Relaxed point defects in ScNi4Si (Cmmm)

Each is one defect in a periodic cell, named by the atoms that it adds and removes. Nearby atoms may have rearranged, and its site needn't be the most stable one. Unless it was free, the lattice is the bulk crystal's, which may come from another functional.

One Sc vacancy (Ni48Sc11Si12), relaxed in r2SCAN:
71
Lattice="4.8584 -7.8969 0 -4.8584 -7.8969 0 0 0 -11.728" pbc="T T T"
Ni -1.227 -13.767 -9.759
Ni 1.227 -13.767 -9.759
Si 0 -11.833 -9.781
Ni -1.219 -9.859 -9.791
Ni 1.219 -9.859 -9.791
Si -2.455 -7.897 -9.778
Si 2.455 -7.897 -9.778
Ni -1.219 -5.935 -9.791
Ni 1.219 -5.935 -9.791
Si 0 -3.961 -9.781
Ni -1.227 -2.027 -9.759
Ni 1.227 -2.027 -9.759
Ni 0 -13.11 -7.812
Ni 0 -10.559 -7.83
Ni -2.43 -9.168 -7.824
Ni 2.43 -9.168 -7.824
Sc 0 -7.897 -7.815
Ni -2.43 -6.625 -7.824
Ni 2.43 -6.625 -7.824
Ni 0 -5.235 -7.83
Sc -2.429 -3.948 -7.823
Sc 2.429 -3.948 -7.823
Ni 0 -2.684 -7.812
Sc 0 0 -7.785
Si 0 -11.837 -5.864
Ni -1.214 -9.869 -5.864
Ni 1.214 -9.869 -5.864
Si -2.437 -7.897 -5.864
Si 2.437 -7.897 -5.864
Ni -3.641 -5.918 -5.864
Ni -1.214 -5.925 -5.864
Ni 1.214 -5.925 -5.864
Ni 3.641 -5.918 -5.864
Si 0 -3.957 -5.864
Ni -1.217 -1.979 -5.864
Ni 1.217 -1.979 -5.864
Ni 0 -13.11 -3.916
Ni 0 -10.559 -3.898
Ni -2.43 -9.168 -3.904
Ni 2.43 -9.168 -3.904
Sc 0 -7.897 -3.913
Ni -2.43 -6.625 -3.904
Ni 2.43 -6.625 -3.904
Ni 0 -5.235 -3.898
Sc -2.429 -3.948 -3.905
Sc 2.429 -3.948 -3.905
Ni 0 -2.684 -3.916
Sc 0 0 -3.943
Ni -1.227 -13.767 -1.969
Ni 1.227 -13.767 -1.969
Si -2.455 -7.897 -1.95
Si 2.455 -7.897 -1.95
Ni -1.227 -2.027 -1.969
Ni 1.227 -2.027 -1.969
Si 0 -11.833 -1.947
Ni -1.219 -9.859 -1.937
Ni 1.219 -9.859 -1.937
Ni -1.219 -5.935 -1.937
Ni 1.219 -5.935 -1.937
Si 0 -3.961 -1.947
Ni 0 -13.194 0
Ni 0 -10.587 0
Ni -2.506 -9.154 0
Ni 2.506 -9.154 0
Sc 0 -7.897 0
Ni -2.506 -6.64 0
Ni 2.506 -6.64 0
Ni 0 -5.207 0
Sc -2.429 -3.948 0
Sc 2.429 -3.948 0
Ni 0 -2.6 0

One Ni vacancy (Ni47Sc12Si12), relaxed in r2SCAN:
71
Lattice="4.8584 -7.8969 0 -4.8584 -7.8969 0 0 0 -11.728" pbc="T T T"
Ni -1.206 -13.798 -9.816
Ni 1.206 -13.798 -9.816
Si 0 -11.86 -9.784
Ni -1.22 -9.887 -9.787
Ni 1.22 -9.887 -9.787
Si -2.438 -7.9 -9.778
Si 2.438 -7.9 -9.778
Ni -1.216 -5.918 -9.77
Ni 1.216 -5.918 -9.77
Si 0 -3.949 -9.776
Ni -1.212 -1.981 -9.77
Ni 1.212 -1.981 -9.77
Ni 0 -13.133 -7.834
Sc -2.426 -11.843 -7.829
Sc 2.426 -11.843 -7.829
Ni 0 -10.571 -7.822
Ni -2.422 -9.168 -7.822
Ni 2.422 -9.168 -7.822
Sc 0 -7.897 -7.825
Ni -2.442 -6.621 -7.829
Ni 2.442 -6.621 -7.829
Ni 0 -5.222 -7.814
Ni 0 -2.678 -7.815
Sc 0 -0.012 -7.821
Ni -1.212 -13.815 -5.864
Ni 1.212 -13.815 -5.864
Si 0 -11.846 -5.864
Ni -3.64 -9.868 -5.864
Ni -1.213 -9.87 -5.864
Ni 1.213 -9.87 -5.864
Ni 3.64 -9.868 -5.864
Si -2.431 -7.892 -5.864
Si 2.431 -7.892 -5.864
Ni -1.22 -5.919 -5.864
Ni 1.22 -5.919 -5.864
Si 0 -3.943 -5.864
Ni 0 -13.133 -3.894
Sc -2.426 -11.843 -3.899
Sc 2.426 -11.843 -3.899
Ni 0 -10.571 -3.906
Ni -2.422 -9.168 -3.906
Ni 2.422 -9.168 -3.906
Sc 0 -7.897 -3.903
Ni -2.442 -6.621 -3.899
Ni 2.442 -6.621 -3.899
Ni 0 -5.222 -3.914
Ni 0 -2.678 -3.913
Sc 0 -0.012 -3.907
Ni -1.216 -5.918 -1.958
Ni 1.216 -5.918 -1.958
Si 0 -3.949 -1.952
Ni -1.212 -1.981 -1.958
Ni 1.212 -1.981 -1.958
Ni -1.206 -13.798 -1.912
Ni 1.206 -13.798 -1.912
Si 0 -11.86 -1.944
Ni -1.22 -9.887 -1.941
Ni 1.22 -9.887 -1.941
Si -2.438 -7.9 -1.95
Si 2.438 -7.9 -1.95
Sc 0 -15.65 0
Sc -2.401 -11.883 0
Sc 2.401 -11.883 0
Ni 0 -10.622 0
Ni -2.464 -9.183 0
Ni 2.464 -9.183 0
Sc 0 -7.946 0
Ni -2.363 -6.645 0
Ni 2.363 -6.645 0
Ni 0 -5.225 0
Ni 0 -2.655 0

One Si vacancy (Ni48Sc12Si11), relaxed in r2SCAN:
71
Lattice="4.8584 -7.8969 0 -4.8584 -7.8969 0 0 0 -11.728" pbc="T T T"
Ni -0.003 -13.12 -11.723
Ni 0.003 -10.571 -11.723
Ni -2.429 -9.16 -11.685
Sc -4.846 -7.897 -11.724
Sc -0.012 -7.897 -11.724
Ni -2.429 -6.634 -11.685
Ni 0.003 -5.223 -11.723
Ni -0.003 -2.674 -11.723
Ni -1.2 -13.837 -9.773
Si 0 -11.845 -9.773
Ni -3.606 -9.876 -9.773
Ni -1.252 -9.876 -9.773
Ni 1.2 -9.854 -9.773
Si 2.429 -7.897 -9.773
Ni -3.606 -5.918 -9.773
Ni -1.252 -5.918 -9.773
Ni 1.2 -5.94 -9.773
Si 0 -3.948 -9.773
Ni -1.2 -1.957 -9.773
Ni -2.429 -9.16 -7.861
Ni -2.429 -6.634 -7.861
Ni -0.003 -13.12 -7.823
Sc -2.429 -11.83 -7.813
Ni 0.003 -10.571 -7.823
Ni 2.429 -9.174 -7.818
Sc -4.846 -7.897 -7.823
Sc -0.012 -7.897 -7.823
Ni 2.429 -6.62 -7.818
Ni 0.003 -5.223 -7.823
Sc -2.429 -3.964 -7.813
Ni -0.003 -2.674 -7.823
Si 0 -11.845 -5.867
Ni -3.642 -9.864 -5.874
Ni -1.216 -9.864 -5.874
Ni 1.215 -9.871 -5.861
Si -2.429 -7.897 -5.879
Si 2.429 -7.897 -5.866
Ni -3.642 -5.93 -5.874
Ni -1.216 -5.93 -5.874
Ni 1.215 -5.923 -5.861
Ni 3.643 -5.923 -5.861
Si 0 -3.948 -5.867
Ni -1.215 -1.974 -5.861
Ni 0.012 -13.122 -3.909
Sc 2.429 -11.84 -3.909
Ni -0.012 -10.569 -3.909
Ni -2.429 -9.173 -3.909
Ni 2.429 -9.166 -3.909
Sc -4.854 -7.897 -3.909
Sc -0.004 -7.897 -3.909
Ni -2.429 -6.62 -3.909
Ni 2.429 -6.628 -3.909
Ni -0.012 -5.225 -3.909
Sc 2.429 -3.953 -3.909
Ni 0.012 -2.672 -3.909
Si 0 -11.845 -1.952
Ni 1.215 -9.871 -1.958
Si 2.429 -7.897 -1.953
Ni 1.215 -5.923 -1.958
Ni 3.643 -5.923 -1.958
Si 0 -3.948 -1.952
Ni -1.215 -1.974 -1.958
Ni -3.642 -9.864 -1.945
Ni -1.216 -9.864 -1.945
Si -2.429 -7.897 -1.94
Ni -3.642 -5.93 -1.945
Ni -1.216 -5.93 -1.945
Sc -2.429 -11.83 -0.006
Ni 2.429 -9.174 -0.001
Ni 2.429 -6.62 -0.001
Sc -2.429 -3.964 -0.006
